Relaxed structures from a DFT study of Si on As's site in GaAs (F-43m)

They can include metastable forms, forms that only their symmetry keeps from distorting, and reference structures, such as a clean host or a free molecule. Many lattices were held, and may come from another functional. Learned potentials proposed many of the starting structures, and made any amorphous part.

A supercell with the defect (107 As, 108 Ga and 1 Si atoms, charge -1), relaxed in r2SCAN:
216
Lattice="0 0 -17.0037 17.0042 0 0 0 -17.0043 0" pbc="T T T"
Ga 2.835 -14.186 -17.001
Ga 8.501 -14.173 -17.002
Ga 14.185 -2.835 -17.001
As 1.404 -15.587 -15.588
As 7.083 -15.589 -15.588
As 12.755 -15.588 -15.586
As 4.249 -12.754 -15.588
As 9.919 -12.753 -15.586
As 15.587 -12.754 -15.586
As 1.416 -9.919 -15.588
As 7.084 -9.919 -15.587
As 12.753 -9.919 -15.586
As 4.25 -7.083 -15.588
As 9.918 -7.085 -15.587
As 15.588 -7.083 -15.588
As 7.082 -4.251 -15.587
As 1.428 -4.249 -15.59
As 12.754 -4.25 -15.588
As 4.247 -1.429 -15.589
As 9.919 -1.417 -15.588
As 15.588 -1.405 -15.588
Ga 0.007 -14.172 -14.17
Ga 5.667 -14.172 -14.171
Ga 11.338 -14.173 -14.171
Ga 2.834 -11.337 -14.171
Ga 8.501 -11.337 -14.17
Ga 14.172 -11.337 -14.171
Ga -0.001 -8.501 -14.171
Ga 5.665 -8.5 -14.172
Ga 11.337 -8.501 -14.17
Ga 2.825 -5.666 -14.173
Ga 8.5 -5.666 -14.173
Ga 14.171 -5.667 -14.17
Ga -0.001 -2.836 -14.186
Ga 5.664 -2.826 -14.173
Ga 11.337 -2.835 -14.17
Ga 2.834 0.001 -14.185
Ga 8.501 0 -14.171
Ga 14.172 -0.009 -14.17
As 4.249 -15.589 -12.755
As 9.919 -15.588 -12.753
As 15.587 -15.587 -12.753
As 7.085 -12.754 -12.753
As 12.754 -12.754 -12.753
As 4.251 -9.919 -12.753
As 9.919 -9.919 -12.753
As 15.587 -9.919 -12.752
As 1.417 -7.087 -12.751
As 7.084 -7.085 -12.754
As 12.753 -7.085 -12.753
As 4.25 -4.251 -12.755
As 9.918 -4.251 -12.753
As 15.588 -4.25 -12.754
As 1.416 -1.417 -12.76
As 7.087 -1.418 -12.751
As 1.416 -12.75 -12.75
As 12.751 -1.417 -12.75
Ga 2.835 -14.172 -11.337
Ga 8.502 -14.172 -11.337
Ga 14.172 -14.173 -11.336
Ga 0.001 -11.335 -11.334
Ga 5.668 -11.337 -11.337
Ga 11.337 -11.337 -11.336
Ga 2.833 -8.503 -11.335
Ga 8.501 -8.501 -11.337
Ga 14.171 -8.501 -11.336
Ga 0 -5.667 -11.337
Ga 5.666 -5.666 -11.338
Ga 11.337 -5.667 -11.336
Ga 2.832 -2.832 -11.341
Ga 8.503 -2.833 -11.335
Ga 14.172 -2.835 -11.336
Ga 0.003 -0.003 -11.34
Ga 5.667 0 -11.338
Ga 11.336 -0.001 -11.334
As 1.417 -15.588 -9.919
As 7.085 -15.588 -9.919
As 12.754 -15.588 -9.918
As 4.251 -12.753 -9.919
As 9.919 -12.754 -9.919
As 15.587 -12.753 -9.918
As 1.417 -9.919 -9.918
As 7.085 -9.919 -9.919
As 12.754 -9.919 -9.918
As 4.251 -7.085 -9.92
As 9.919 -7.085 -9.919
As 15.587 -7.085 -9.918
As 7.085 -4.251 -9.92
As 12.753 -4.252 -9.918
As 1.417 -4.25 -9.919
As 4.25 -1.417 -9.92
As 9.92 -1.418 -9.919
As 15.589 -1.417 -9.918
Ga 0 -14.172 -8.499
Ga 5.667 -14.173 -8.501
Ga 11.338 -14.172 -8.501
Ga 2.834 -11.336 -8.502
Ga 8.502 -11.337 -8.501
Ga 14.171 -11.337 -8.5
Ga 0.002 -8.502 -8.501
Ga 5.668 -8.502 -8.501
Ga 11.337 -8.502 -8.501
Ga 2.836 -5.667 -8.501
Ga 8.502 -5.668 -8.501
Ga 14.173 -5.667 -8.499
Ga 0.004 -2.832 -8.496
Ga 5.668 -2.834 -8.502
Ga 11.337 -2.833 -8.501
Ga 2.833 -0.002 -8.497
Ga 8.504 -0.001 -8.502
Ga 14.173 0 -8.499
As 4.252 -15.587 -7.084
As 9.92 -15.588 -7.085
As 15.59 -15.589 -7.082
As 1.418 -12.751 -7.087
As 7.085 -12.754 -7.085
As 12.754 -12.754 -7.084
As 4.252 -9.919 -7.085
As 9.919 -9.92 -7.085
As 15.588 -9.919 -7.084
As 1.418 -7.087 -7.087
As 7.085 -7.085 -7.085
As 12.754 -7.085 -7.084
As 9.92 -4.252 -7.084
As 15.588 -4.252 -7.083
As 4.251 -4.25 -7.084
As 1.418 -1.416 -7.079
As 7.088 -1.417 -7.088
As 12.752 -1.418 -7.087
Ga 2.827 -14.173 -5.665
Ga 8.502 -14.173 -5.666
Ga 14.172 -14.172 -5.666
Ga 0 -11.338 -5.665
Ga 5.667 -11.338 -5.666
Ga 11.337 -11.338 -5.667
Ga 2.836 -8.501 -5.666
Ga 8.502 -8.502 -5.667
Ga 14.173 -8.502 -5.665
Ga 0.01 -5.666 -5.664
Ga 5.668 -5.667 -5.667
Ga 11.338 -5.667 -5.665
Ga 2.838 -2.835 -5.653
Ga 8.502 -2.835 -5.666
Ga 14.174 -2.827 -5.665
Ga 0.001 0.001 -5.651
Ga 5.667 -0.007 -5.666
Ga 11.339 0 -5.665
As 7.084 -15.587 -4.251
As 4.252 -12.754 -4.251
As 9.919 -12.754 -4.251
As 7.085 -9.92 -4.251
As 12.754 -9.92 -4.251
As 9.919 -7.085 -4.251
As 15.587 -7.084 -4.251
As 12.754 -4.251 -4.251
As 1.407 -4.249 -4.251
As 4.25 -1.404 -4.251
As 1.43 -15.588 -4.249
As 12.756 -15.589 -4.248
As 15.589 -12.755 -4.249
As 1.417 -9.919 -4.25
As 4.25 -7.083 -4.25
As 7.084 -4.249 -4.25
As 9.92 -1.417 -4.25
As 15.589 -1.43 -4.25
Ga -0.001 -14.187 -2.834
Ga 5.668 -14.172 -2.826
Ga 11.338 -14.173 -2.833
Ga 2.832 -11.342 -2.831
Ga 8.503 -11.336 -2.833
Ga 14.172 -11.338 -2.834
Ga 0.003 -8.497 -2.831
Ga 5.667 -8.502 -2.834
Ga 11.336 -8.504 -2.833
Ga 2.836 -5.652 -2.836
Ga 8.501 -5.667 -2.834
Ga 14.171 -5.668 -2.826
Ga 0.045 -2.792 -2.789
Ga 5.652 -2.835 -2.836
Ga 11.342 -2.832 -2.831
Ga 2.791 -0.045 -2.787
Ga 8.498 -0.003 -2.831
Ga 14.187 0 -2.834
As 4.25 -15.587 -1.429
As 9.919 -15.589 -1.416
As 15.589 -15.589 -1.403
As 1.417 -12.759 -1.417
As 7.088 -12.751 -1.417
As 12.751 -12.751 -1.416
As 4.25 -9.919 -1.417
As 9.919 -9.919 -1.417
As 15.588 -9.919 -1.417
As 1.416 -7.077 -1.418
As 7.087 -7.087 -1.417
As 12.75 -7.088 -1.417
As 9.919 -4.25 -1.417
As 4.249 -4.249 -1.406
As 15.586 -4.25 -1.43
Si 1.414 -1.415 -1.422
As 7.077 -1.417 -1.417
As 12.76 -1.417 -1.416
Ga 14.173 -14.173 -0.007
Ga 0.002 -11.341 -0.002
Ga 5.667 -11.338 0.001
Ga 11.336 -11.336 0
Ga 2.83 -8.497 -0.003
Ga 8.502 -8.503 -0.001
Ga 14.172 -8.501 0.001
Ga 5.664 -5.666 -0.009
Ga 11.337 -5.667 0.001
Ga 17.001 -5.652 0
Ga 2.786 -2.787 -0.049
Ga 8.496 -2.832 -0.002
Ga 0.046 -0.047 -0.044
Ga 5.651 0.001 0.001
Ga 11.341 -0.003 -0.001
